Relaxed structures from a DFT study of these cases:
- a Ga vacancy with added 2 H near the interface of amorphous HfO2 on amorphous InGa3Zn2O8
- a Ga vacancy near the interface of amorphous HfO2 on amorphous InGa3Zn2O8

They can include metastable forms and reference structures, such as a clean host or a free molecule. Learned potentials proposed many of the starting structures, and made any amorphous part.

A periodic cell (Ga29H2Hf40In10O160Zn20, charge +2, net moment 1 μB), relaxed in r2SCAN:
261
Lattice="11 0 0 0 11 0 0 0 25.96" pbc="T T T"
O 8.304 1.416 0.032
O 6.367 8.377 0.009
Ga 0.907 4.936 0.161
O 0.778 1.441 0.479
Ga 1.933 9.429 0.626
O 4.617 5.751 0.728
O 4.499 10.97 0.711
Zn 5.002 1.868 0.862
O 3.516 8.455 0.907
O 10.384 5.931 0.956
O 0.448 8.312 0.973
In 9.89 2.489 1.129
O 7.91 9.91 1.287
O 1.935 5.757 1.547
O 7.324 5.895 1.704
Zn 7.554 0.786 1.753
Zn 7.212 7.998 1.774
In 9.963 9.79 1.93
Zn 2.821 3.987 1.997
Zn 5.832 4.651 2.017
O 3.396 2.111 2.059
O 1.32 10.477 2.057
Ga 1.652 1.397 2.169
Ga 4.741 9.938 2.24
Ga 0.638 6.926 2.313
O 6.21 2.741 2.392
O 0.928 3.236 2.444
O 9.128 7.78 2.45
O 9.555 0.874 2.479
In 3.631 6.88 2.467
O 9.043 3.775 2.569
Ga 9.043 5.674 2.569
O 5.436 8.189 2.857
O 6.092 0.189 2.995
O 4.207 4.861 3.175
O 1.896 7.962 3.241
Zn 4.779 1.734 3.513
O 10.775 5.877 3.575
O 3.67 10.344 3.65
Zn 7.737 3.006 3.745
Ga 1.89 9.835 3.777
Ga 0.427 4.205 3.952
O 1.378 0.956 4.075
O 10.334 9.73 4.117
O 8.313 6.046 4.35
In 10.266 0.881 4.53
In 9.083 8.011 4.567
Ga 6.933 10.829 4.595
O 3.856 6.833 4.73
Ga 5.64 7.929 4.733
O 7.213 9.054 4.81
O 8.189 1.205 4.912
O 4.084 2.723 5.012
Ga 3.737 4.85 4.989
O 10.455 3.063 5.051
O 1.918 4.446 5.105
O 7.049 3.605 5.473
O 1.805 9.386 5.595
In 2.239 1.975 5.661
Ga 7.511 5.354 5.815
Ga 2.919 7.982 5.828
O 5.916 0.668 5.898
O 6.207 6.629 5.914
O 4.671 8.84 6.198
Zn 5.365 3.102 6.436
Zn 0.04 9.438 6.41
O 9.862 7.925 6.47
O 10.903 0.46 6.554
Ga 7.651 1.599 6.724
Ga 10.552 3.463 6.846
Ga 4.705 10.601 6.796
O 4.166 4.63 6.878
O 3.102 0.51 6.976
Zn 1.843 5.126 7.165
O 2.223 7.078 7.23
O 1.307 2.905 7.268
O 10.894 5.165 7.391
O 8.25 5.476 7.535
Zn 5.805 7.58 7.511
O 8.294 10.977 7.544
O 9.19 2.531 7.674
Ga 9.764 6.595 7.712
O 6.562 2.531 7.937
Ga 9.945 0.683 8.12
Ga 2.103 10.599 8.26
O 0.472 9.755 8.426
O 5.533 10.676 8.443
O 7.233 8.181 8.672
Ga 4.415 4.78 8.813
O 3.296 9.266 8.789
Ga 7.258 10.003 8.767
Zn 2.138 2.503 8.889
O 4.715 6.815 8.92
Ga 2.954 7.332 8.915
In 7.832 4.014 9.031
Zn 5.363 1.526 9.098
O 2.574 5.288 9.166
O 4.028 2.928 9.255
O 10.174 7.337 9.354
O 2.263 0.677 9.729
O 6.057 4.831 9.653
Ga 0.413 8.614 9.838
O 10.233 0.857 9.876
In 6.505 6.953 10.306
O 7.669 10.966 10.277
O 1.862 7.575 10.363
Ga 4.021 10.002 10.353
O 1.427 3.075 10.617
O 8.642 2.925 10.813
H 9.555 3.257 10.819
O 8.293 5.555 10.767
O 4.84 0.751 10.859
Ga 1.89 4.855 10.865
O 5.576 9.086 10.917
Zn 0.834 1.135 11.05
Ga 8.916 1.039 11.295
In 3.506 2.378 11.376
In 9.838 6.784 11.363
O 8.277 8.345 11.522
Ga 6.362 10.752 11.602
O 3.512 4.434 11.719
O 0.11 8.721 11.728
O 2.923 9.67 11.802
O 0.581 5.656 11.903
Zn 7.775 4.283 12.3
O 6.023 6.639 12.285
Ga 1.981 8.164 12.273
O 10.454 0.798 12.451
O 8.293 9.28 12.451
O 7.471 0.973 12.588
O 2.354 1.248 12.687
Ga 4.785 5.336 12.696
O 3.382 6.999 12.79
Zn 5.245 8.339 12.915
O 6.042 3.905 12.998
Zn 10.26 9.952 13.033
O 5.416 10.409 13.194
Zn 3.481 10.708 13.323
O 9.812 6.974 13.53
O 0.869 3.289 13.608
O 9.184 4.283 13.655
Hf 0.128 5.022 13.81
H 10.414 7.633 13.912
Hf 1.002 1.449 14.244
O 1.701 8.312 14.232
Hf 6.537 0.683 14.443
O 4.332 5.184 14.561
Hf 3.29 6.93 14.847
O 4.824 1.898 14.925
Zn 8.424 6.465 14.858
O 5.053 7.987 14.87
O 10.938 10.474 14.853
O 2.583 10.767 15.015
Hf 5.712 3.763 15.093
O 1.57 5.676 15.134
O 7.987 10.527 15.094
O 10.156 1.94 15.211
O 7.405 2.407 15.229
O 7.248 5.082 15.585
Hf 8.991 3.616 15.723
O 10.031 5.464 15.653
O 5.366 10.49 15.739
O 2.128 2.092 15.831
Hf 9.427 0.334 16.127
O 7.946 7.794 16.119
Hf 1.368 9.386 16.064
Hf 3.924 0.738 16.398
Hf 6.181 8.776 16.466
O 2.735 7.847 16.64
O 10.919 7.837 16.623
Hf 0.555 5.93 16.919
O 10.945 3.719 17.049
O 5.418 3.925 17.108
O 5.432 7.043 17.416
O 10.523 10.182 17.426
Hf 1.763 2.972 17.541
O 8.382 4.073 17.634
O 2.576 10.427 17.558
O 5.708 1.074 17.684
Hf 9.189 8.328 17.723
O 7.768 9.814 17.749
O 9.306 1.539 17.816
Hf 6.796 5.508 17.753
O 2.163 4.939 17.91
O 3.435 1.966 18.123
O 5.229 9.409 18.253
Hf 3.741 7.979 18.464
O 8.227 6.756 18.633
O 0.883 1.58 18.662
Hf 5.314 2.773 18.826
Hf 9.92 3.456 18.848
O 10.718 5.673 18.816
O 1.698 7.564 19.054
Hf 10.145 0.276 19.198
Hf 6.457 10.88 19.208
Hf 2.714 0.392 19.45
O 6.138 4.707 19.468
O 10.134 8.368 19.539
O 3.851 6.34 19.619
O 6.967 2.037 19.795
Hf 1.76 5.63 19.874
O 4.65 0.874 20.099
O 0.807 3.795 20.125
O 3.278 9.411 20.077
O 8.416 10.728 20.117
O 8.88 4.443 20.244
O 0.848 10.632 20.157
O 9.888 1.967 20.419
Hf 9.456 6.433 20.402
O 4.23 3.393 20.463
Hf 0.968 8.678 20.586
O 6.185 9.762 20.994
O 2.358 1.575 21.187
Hf 4.766 5.28 21.169
Hf 7.597 3.23 21.289
O 0.404 6.694 21.265
O 8.076 7.654 21.285
Hf 0.566 2.311 21.506
O 2.666 5.541 21.695
Hf 8.13 9.608 21.801
Hf 4.424 9.042 21.877
Hf 4.252 1.984 22.018
O 6.657 4.882 21.999
O 5.309 7.165 21.987
O 10.303 9.404 21.955
O 2.353 8.371 22.139
O 9.152 5.684 22.437
O 6.264 2.136 22.537
O 4.234 10.955 22.57
O 8.784 2.798 22.901
O 4.274 3.974 22.908
Hf 7.274 6.658 22.923
O 0.574 3.501 23.099
Hf 1.716 6.709 23.074
O 0.473 0.958 23.279
O 7.216 8.689 23.474
O 8.695 10.791 23.464
Hf 10.701 10.153 23.72
Hf 9.735 4.386 23.826
O 0.501 8.24 24.024
O 4.338 8.926 24.025
O 3.277 1.753 24.099
Hf 7.251 2.192 24.392
O 3.19 6.328 24.389
O 0.361 5.811 24.481
O 5.872 5.968 24.47
Hf 4.028 10.865 24.599
O 6.193 0.331 24.719
Hf 1.366 2.184 24.686
O 8.576 6.661 24.702
Hf 4.253 4.489 24.777
O 8.112 3.987 24.986
O 2.046 10.392 25.047
Hf 7.57 9.895 25.119
O 5.59 3.047 25.414
Hf 10.277 7.408 25.39
Hf 4.697 7.473 25.371
O 9.648 9.414 25.396
O 10.765 3.534 25.518
O 2.436 3.856 25.612
Zn 7.334 5.544 25.791

A periodic cell (Ga29H2Hf40In10O160Zn20, charge +2, net moment 1 μB), relaxed in r2SCAN:
261
Lattice="11 0 0 0 11 0 0 0 25.96" pbc="T T T"
O 8.294 1.419 0.024
O 6.349 8.388 0.014
Ga 0.896 4.933 0.173
O 0.763 1.431 0.484
Ga 1.937 9.424 0.629
O 4.613 5.754 0.734
O 4.502 10.973 0.71
Zn 4.997 1.869 0.856
O 3.527 8.466 0.931
O 10.377 5.918 0.971
O 0.465 8.297 0.983
In 9.875 2.489 1.124
O 7.893 9.918 1.29
O 1.933 5.762 1.556
Zn 7.536 0.796 1.744
O 7.324 5.889 1.699
Zn 7.211 7.995 1.763
In 9.962 9.801 1.897
Zn 2.821 3.984 1.982
Zn 5.838 4.638 2.009
O 3.395 2.108 2.057
O 1.321 10.475 2.056
Ga 1.651 1.397 2.162
Ga 4.74 9.921 2.227
Ga 0.652 6.932 2.332
O 6.217 2.726 2.386
O 0.924 3.237 2.434
O 9.136 7.788 2.415
O 9.547 0.874 2.469
In 3.64 6.872 2.472
O 9.049 3.772 2.582
Ga 9.049 5.67 2.552
O 5.441 8.18 2.865
O 6.093 0.175 2.995
O 4.213 4.85 3.162
O 1.911 7.962 3.273
Zn 4.77 1.693 3.504
O 10.782 5.881 3.588
O 3.678 10.367 3.635
Zn 7.727 3.007 3.745
Ga 1.901 9.85 3.778
Ga 0.425 4.199 3.945
O 1.389 0.962 4.068
O 10.354 9.736 4.099
O 8.305 6.069 4.319
In 10.272 0.896 4.502
In 9.098 8.019 4.526
Ga 6.946 10.821 4.584
O 3.87 6.808 4.737
Ga 5.664 7.915 4.733
O 7.232 9.048 4.81
O 8.197 1.203 4.908
O 4.122 2.72 5.002
Ga 3.75 4.827 4.972
O 10.467 3.057 5.055
O 1.937 4.377 5.09
O 7.061 3.626 5.472
In 2.257 2.003 5.64
O 1.841 9.408 5.606
Ga 7.553 5.369 5.806
Ga 2.922 7.97 5.812
O 5.947 0.652 5.905
O 6.225 6.62 5.926
O 4.684 8.838 6.184
Zn 5.382 3.119 6.428
O 9.92 7.919 6.408
Zn 0.047 9.463 6.351
O 10.898 0.467 6.517
Ga 7.667 1.578 6.721
Ga 4.721 10.598 6.795
Ga 10.59 3.423 6.856
O 4.131 4.615 6.888
O 3.13 0.531 6.952
Zn 1.93 5.081 7.179
O 2.212 7.07 7.212
O 1.329 2.838 7.303
O 10.987 5.126 7.356
O 8.354 5.476 7.497
Zn 5.813 7.6 7.498
Ga 9.92 6.581 7.623
O 8.313 10.97 7.566
O 9.201 2.519 7.674
O 6.57 2.527 7.92
Ga 9.981 0.662 8.105
Ga 2.119 10.579 8.186
O 0.462 9.798 8.392
O 5.537 10.708 8.45
O 7.198 8.215 8.699
O 3.317 9.268 8.748
Ga 4.407 4.785 8.837
Ga 7.252 10.032 8.787
Zn 2.202 2.454 8.917
O 4.696 6.827 8.891
Ga 2.936 7.343 8.899
In 7.801 4.006 8.983
Zn 5.359 1.545 9.097
O 2.568 5.301 9.183
O 4.054 2.944 9.29
O 10.233 7.356 9.294
H 8.57 6.418 9.516
O 6.057 4.859 9.646
O 2.344 0.584 9.719
Ga 0.433 8.658 9.815
O 10.293 0.88 9.858
O 7.676 0.022 10.294
O 8.337 5.885 10.293
In 6.332 7.067 10.329
Ga 3.936 10.095 10.348
O 1.887 7.65 10.358
O 1.518 3.027 10.646
O 8.642 3.01 10.814
O 4.863 0.811 10.885
H 9.51 3.43 10.928
Ga 1.867 4.839 10.882
O 5.512 9.146 10.931
Zn 0.93 1.092 11.041
Ga 8.999 1.052 11.243
In 9.841 6.928 11.415
In 3.623 2.473 11.488
O 8.254 8.487 11.483
Ga 6.363 10.822 11.604
O 3.528 4.523 11.701
O 0.115 8.782 11.696
O 0.552 5.688 11.84
O 2.9 9.732 11.834
O 6.071 6.644 12.314
Ga 1.988 8.193 12.279
O 10.503 0.79 12.438
O 8.317 9.405 12.428
O 7.514 1.185 12.564
O 2.427 1.298 12.738
Ga 4.836 5.336 12.71
Zn 7.707 3.269 12.773
O 3.44 7.067 12.771
Zn 5.216 8.355 12.941
O 5.864 3.731 13.007
Zn 10.307 9.892 13.125
O 5.488 10.464 13.204
O 9.663 6.827 13.421
Zn 3.495 10.732 13.361
O 0.803 3.43 13.491
O 9.146 4.12 13.712
Hf 10.965 5.189 13.798
Hf 0.894 1.639 14.098
O 1.705 8.289 14.215
Hf 6.559 0.674 14.506
O 4.324 5.192 14.556
Zn 8.332 6.496 14.742
Hf 3.254 6.934 14.829
O 5.046 7.976 14.891
O 0.058 10.531 14.861
O 4.82 1.857 15.027
O 8.114 10.59 15.021
O 1.521 5.677 15.108
O 2.863 10.49 15.121
O 10.131 1.985 15.186
O 7.37 2.46 15.179
Hf 5.645 3.761 15.173
O 7.204 5.078 15.621
O 2.068 1.947 15.747
O 9.966 5.488 15.675
Hf 8.983 3.64 15.782
O 5.526 10.473 15.781
Hf 9.526 0.343 16.105
O 7.942 7.768 16.116
Hf 1.402 9.368 16.063
Hf 3.97 0.62 16.439
Hf 6.177 8.696 16.502
O 2.739 7.789 16.654
O 10.944 7.82 16.665
Hf 0.548 5.908 16.906
O 10.922 3.713 17.034
O 5.369 3.918 17.162
Hf 1.751 2.908 17.431
O 10.504 10.155 17.446
O 5.433 7.009 17.479
O 2.51 10.403 17.613
O 5.719 1.058 17.714
O 8.368 4.057 17.697
Hf 9.193 8.301 17.715
O 9.31 1.532 17.789
Hf 6.803 5.475 17.801
O 7.724 9.748 17.776
O 2.134 4.864 17.908
O 3.412 1.933 18.092
O 5.161 9.416 18.239
Hf 3.717 7.949 18.481
O 8.226 6.734 18.648
O 0.861 1.623 18.654
O 10.718 5.639 18.827
Hf 5.279 2.737 18.86
Hf 9.959 3.464 18.882
O 1.695 7.53 19.073
Hf 10.117 0.273 19.191
Hf 6.451 10.846 19.207
Hf 2.681 0.392 19.459
O 6.162 4.641 19.524
O 10.129 8.339 19.546
O 3.843 6.293 19.619
O 6.94 1.999 19.819
Hf 1.752 5.592 19.877
O 4.612 0.871 20.106
O 3.243 9.398 20.096
O 8.407 10.705 20.113
O 0.758 3.805 20.221
O 0.815 10.635 20.156
O 8.892 4.435 20.28
O 9.87 1.951 20.414
Hf 9.457 6.429 20.418
O 4.186 3.388 20.477
Hf 0.96 8.67 20.584
O 6.167 9.751 20.995
O 2.326 1.563 21.208
Hf 4.746 5.272 21.195
Hf 7.559 3.244 21.269
O 0.398 6.689 21.277
O 8.062 7.647 21.292
Hf 0.531 2.282 21.533
O 2.654 5.545 21.709
Hf 8.12 9.599 21.805
Hf 4.402 9.04 21.882
Hf 4.224 1.98 22.029
O 6.639 4.889 22.032
O 5.286 7.165 21.99
O 10.291 9.393 21.962
O 2.329 8.376 22.161
O 6.238 2.145 22.544
O 9.144 5.702 22.47
O 4.225 10.953 22.577
O 8.765 2.8 22.885
O 4.252 3.973 22.922
Hf 7.264 6.664 22.935
O 0.569 3.483 23.126
Hf 1.696 6.709 23.08
O 0.458 0.946 23.305
O 7.193 8.698 23.476
O 8.692 10.777 23.472
Hf 10.691 10.14 23.729
Hf 9.735 4.368 23.817
O 0.481 8.232 24.041
O 4.323 8.924 24.032
O 3.268 1.751 24.111
Hf 7.238 2.201 24.382
O 3.172 6.328 24.404
O 0.344 5.808 24.496
O 5.857 5.973 24.477
Hf 4.024 10.863 24.604
O 6.189 0.335 24.717
Hf 1.358 2.179 24.698
O 8.547 6.707 24.731
Hf 4.238 4.495 24.787
O 8.113 3.991 24.985
Hf 7.562 9.9 25.122
O 2.046 10.386 25.053
O 5.585 3.058 25.419
Hf 10.264 7.403 25.413
Hf 4.688 7.474 25.373
O 9.654 9.428 25.432
O 10.758 3.531 25.526
O 2.43 3.852 25.636
Zn 7.327 5.543 25.785

A periodic cell (Ga29H2Hf40In10O160Zn20, charge +2, net moment 1 μB), relaxed in r2SCAN:
261
Lattice="11 0 0 0 11 0 0 0 25.96" pbc="T T T"
O 8.305 1.4 0.028
O 6.369 8.364 0.005
Ga 0.909 4.922 0.158
O 0.79 1.429 0.45
Ga 1.938 9.412 0.611
O 4.619 5.735 0.722
O 4.5 10.958 0.707
Zn 5.012 1.856 0.857
O 10.388 5.913 0.945
O 3.517 8.437 0.893
O 0.45 8.297 0.969
In 9.895 2.483 1.107
O 7.903 9.898 1.288
O 1.942 5.751 1.538
O 7.324 5.879 1.701
Zn 7.559 0.775 1.754
Zn 7.208 7.981 1.769
In 9.962 9.765 1.909
O 3.408 2.11 2.048
Zn 2.837 3.985 1.975
Zn 5.833 4.64 2.013
O 1.334 10.467 2.036
Ga 1.666 1.389 2.139
Ga 4.758 9.935 2.239
Ga 0.648 6.917 2.307
O 9.567 0.857 2.443
O 6.209 2.734 2.387
O 0.931 3.235 2.399
O 9.12 7.758 2.439
In 3.638 6.877 2.464
O 9.044 3.76 2.555
Ga 9.044 5.66 2.564
O 5.438 8.181 2.856
O 6.098 0.186 2.996
O 4.21 4.861 3.171
O 1.906 7.955 3.233
Zn 4.781 1.733 3.517
O 10.778 5.87 3.562
O 3.684 10.342 3.643
Zn 7.733 3.003 3.738
Ga 1.909 9.832 3.756
Ga 0.443 4.197 3.916
O 1.393 0.957 4.039
O 10.335 9.707 4.093
O 8.32 6.02 4.356
In 10.27 0.879 4.471
In 9.073 7.992 4.556
Ga 6.928 10.821 4.603
O 3.869 6.832 4.736
Ga 5.644 7.922 4.739
O 7.215 9.045 4.803
O 8.192 1.191 4.896
O 4.086 2.723 5.017
O 10.482 3.047 5.008
Ga 3.734 4.842 4.981
O 1.917 4.434 5.085
O 7.037 3.594 5.465
In 2.227 1.972 5.647
O 1.83 9.386 5.579
Ga 7.515 5.337 5.832
Ga 2.941 7.984 5.838
O 5.918 0.658 5.91
O 6.224 6.63 5.928
O 4.681 8.851 6.208
Zn 0.057 9.401 6.329
O 10.964 0.411 6.443
Zn 5.347 3.115 6.458
O 9.865 7.919 6.462
Ga 7.648 1.629 6.706
Ga 10.558 3.472 6.798
Ga 4.698 10.611 6.83
O 4.126 4.643 6.88
O 3.087 0.523 6.985
Zn 1.855 5.133 7.165
O 2.195 7.1 7.226
O 1.297 2.885 7.269
O 10.905 5.168 7.351
O 8.26 5.449 7.55
Zn 5.825 7.599 7.518
O 9.212 2.482 7.557
O 8.294 10.976 7.554
Ga 9.763 6.582 7.707
O 6.563 2.555 7.928
Ga 9.984 0.628 7.966
Ga 2.054 10.643 8.265
O 0.343 9.904 8.49
O 5.536 10.71 8.472
O 7.237 8.211 8.685
Ga 4.397 4.813 8.817
O 3.247 9.309 8.765
Ga 7.26 10.031 8.81
Zn 2.147 2.509 8.896
O 4.693 6.864 8.904
Ga 2.935 7.363 8.909
Zn 5.392 1.572 9.124
In 7.818 4.03 9.112
O 2.562 5.32 9.183
O 4.028 2.951 9.258
O 10.178 7.345 9.337
O 10.374 1.268 9.648
O 6.024 4.885 9.649
H 10.09 2.197 9.657
O 2.254 0.676 9.765
Ga 0.373 8.65 9.839
In 6.495 6.975 10.311
O 1.837 7.638 10.343
Ga 3.978 10.057 10.34
O 7.736 10.96 10.334
O 1.478 3.086 10.641
O 8.462 2.91 10.746
O 8.252 5.61 10.766
O 4.842 0.785 10.877
Ga 1.901 4.872 10.886
O 5.543 9.131 10.885
Zn 0.873 1.193 11.151
Ga 8.741 1.221 11.396
In 3.526 2.405 11.404
In 9.821 6.779 11.351
O 8.258 8.359 11.527
Ga 6.338 10.738 11.617
O 3.528 4.458 11.738
O 0.078 8.736 11.731
O 2.895 9.702 11.801
O 0.59 5.685 11.908
Zn 7.837 4.145 12.214
O 10.33 0.774 12.278
O 5.99 6.692 12.287
Ga 1.95 8.195 12.269
O 8.253 9.274 12.475
O 7.35 0.994 12.651
O 2.324 1.265 12.712
Ga 4.828 5.338 12.696
O 3.349 7.04 12.789
Zn 5.193 8.357 12.919
O 6.076 3.925 13.009
Zn 10.201 9.986 13.009
O 5.376 10.389 13.212
Zn 3.446 10.71 13.341
O 9.784 6.958 13.519
O 0.891 3.292 13.638
O 9.181 4.249 13.66
Hf 0.111 5.014 13.798
H 10.367 7.638 13.891
O 1.697 8.358 14.242
Hf 1.054 1.483 14.358
Hf 6.478 0.667 14.492
O 4.327 5.193 14.551
Zn 8.4 6.459 14.842
Hf 3.275 6.937 14.836
O 10.921 10.501 14.817
O 4.793 1.905 14.941
O 5.041 7.982 14.887
O 2.541 10.832 15.037
Hf 5.704 3.768 15.081
O 1.548 5.703 15.113
O 7.946 10.508 15.12
O 10.154 1.935 15.208
O 7.389 2.39 15.246
O 7.237 5.079 15.582
O 10.018 5.452 15.648
Hf 8.976 3.607 15.701
O 5.306 10.476 15.762
O 2.135 2.146 15.919
Hf 9.408 0.327 16.119
O 7.929 7.774 16.13
Hf 1.348 9.382 16.059
Hf 3.902 0.758 16.439
Hf 6.169 8.772 16.468
O 10.907 7.835 16.614
O 2.72 7.857 16.636
Hf 0.542 5.923 16.903
O 10.952 3.709 17.062
O 5.414 3.928 17.106
O 5.42 7.045 17.421
O 10.528 10.181 17.4
O 8.367 4.068 17.623
O 2.591 10.416 17.572
O 5.708 1.075 17.684
Hf 1.757 3.001 17.661
Hf 6.786 5.516 17.74
Hf 9.182 8.319 17.72
O 9.303 1.525 17.814
O 7.78 9.815 17.758
O 2.167 4.982 17.898
O 3.437 1.967 18.168
O 5.24 9.403 18.268
Hf 3.732 7.99 18.46
O 8.223 6.751 18.637
O 0.885 1.519 18.671
Hf 5.329 2.779 18.824
Hf 9.883 3.437 18.824
O 10.716 5.689 18.814
O 1.694 7.586 19.061
Hf 10.152 0.253 19.193
Hf 6.461 10.877 19.219
Hf 2.722 0.369 19.468
O 6.135 4.721 19.461
O 10.126 8.389 19.538
O 3.842 6.352 19.623
O 6.982 2.046 19.788
Hf 1.756 5.649 19.862
O 0.865 3.753 20.017
O 4.67 0.864 20.108
O 3.288 9.407 20.088
O 8.418 10.736 20.132
O 8.892 4.436 20.246
O 0.848 10.627 20.191
O 9.894 1.962 20.406
Hf 9.451 6.43 20.396
O 4.247 3.386 20.463
Hf 0.958 8.675 20.603
O 6.191 9.755 21
O 2.375 1.571 21.186
Hf 4.764 5.277 21.161
Hf 7.602 3.228 21.294
O 0.398 6.685 21.262
O 8.078 7.652 21.286
Hf 0.58 2.305 21.472
O 2.657 5.522 21.686
Hf 8.137 9.606 21.807
Hf 4.431 9.032 21.878
Hf 4.266 1.977 22.016
O 6.657 4.877 21.994
O 5.312 7.155 21.989
O 10.303 9.389 21.97
O 2.356 8.356 22.14
O 9.146 5.677 22.431
O 6.274 2.124 22.534
O 4.237 10.946 22.57
O 8.787 2.787 22.899
O 4.279 3.967 22.902
Hf 7.274 6.653 22.92
O 0.572 3.503 23.056
Hf 1.72 6.693 23.072
O 0.479 0.954 23.254
O 7.22 8.684 23.476
O 8.704 10.786 23.474
Hf 10.713 10.149 23.727
Hf 9.738 4.379 23.814
O 0.504 8.228 24.024
O 4.343 8.916 24.023
O 3.284 1.745 24.096
Hf 7.258 2.179 24.389
O 3.196 6.316 24.38
O 0.363 5.798 24.473
O 5.878 5.955 24.466
Hf 4.029 10.854 24.596
O 6.194 0.32 24.717
Hf 1.37 2.181 24.661
O 8.577 6.653 24.698
Hf 4.261 4.478 24.771
O 8.122 3.974 24.986
O 2.042 10.372 25.027
Hf 7.572 9.888 25.121
O 5.598 3.036 25.407
Hf 10.279 7.394 25.386
Hf 4.7 7.461 25.365
O 9.656 9.407 25.406
O 10.773 3.519 25.494
O 2.439 3.85 25.597
Zn 7.339 5.531 25.787
